Relaxed crystal structures

BaHfIr5B2 (P4/mmm), relaxed in PBE:
{"group": "P4/mmm", "cell": {"a": 4.037, "c": 9.442}, "sites": [["Ba", "1a", 0, 0, 0], ["Hf", "1b", 0, 0, 0.5], ["Ir", "1d", 0.5, 0.5, 0.5], ["Ir", "4i", 0, 0.5, 0.2917], ["B", "2h", 0.5, 0.5, 0.2287]]}

BaTaIr5B2 (P4/mmm), relaxed in PBE:
{"group": "P4/mmm", "cell": {"a": 3.979, "c": 9.507}, "sites": [["Ba", "1a", 0, 0, 0], ["Ta", "1b", 0, 0, 0.5], ["Ir", "1d", 0.5, 0.5, 0.5], ["Ir", "4i", 0, 0.5, 0.2966], ["B", "2h", 0.5, 0.5, 0.2201]]}

BaTaIr5B2 (P4/mmm), relaxed in PBE:
{"group": "P4/mmm", "cell": {"a": 3.94, "c": 9.707}, "sites": [["Ba", "1a", 0, 0, 0], ["Ir", "1b", 0, 0, 0.5], ["Ta", "1d", 0.5, 0.5, 0.5], ["Ir", "4i", 0, 0.5, 0.2991], ["B", "2h", 0.5, 0.5, 0.2126]]}

BaWIr5B2 (P4/mmm), relaxed in PBE:
{"group": "P4/mmm", "cell": {"a": 3.942, "c": 9.534}, "sites": [["Ba", "1a", 0, 0, 0], ["W", "1b", 0, 0, 0.5], ["Ir", "1d", 0.5, 0.5, 0.5], ["Ir", "4i", 0, 0.5, 0.2997], ["B", "2h", 0.5, 0.5, 0.215]]}

BaTaIr5B2 (I4/mmm), relaxed in PBE:
{"group": "I4/mmm", "cell": {"a": 3.952, "c": 38.424}, "sites": [["Ba", "4e", 0, 0, 0.1735], ["Ta", "4e", 0, 0, 0.0517], ["Ir", "4c", 0, 0.5, 0], ["Ir", "4e", 0, 0, 0.4498], ["Ir", "8g", 0, 0.5, 0.1012], ["Ir", "4d", 0, 0.5, 0.25], ["B", "4e", 0, 0, 0.3783], ["B", "4e", 0, 0, 0.2698]]}

BaOs2B2 (I4/mmm), relaxed in PBE:
{"group": "I4/mmm", "cell": {"a": 4.068, "c": 11.229}, "sites": [["Ba", "2a", 0, 0, 0], ["Os", "4d", 0, 0.5, 0.25], ["B", "4e", 0, 0, 0.3016]]}

BaIr2As2 (I4/mmm), relaxed in PBE:
{"group": "I4/mmm", "cell": {"a": 4.101, "c": 12.962}, "sites": [["Ba", "2a", 0, 0, 0], ["Ir", "4d", 0, 0.5, 0.25], ["As", "4e", 0, 0, 0.3578]]}
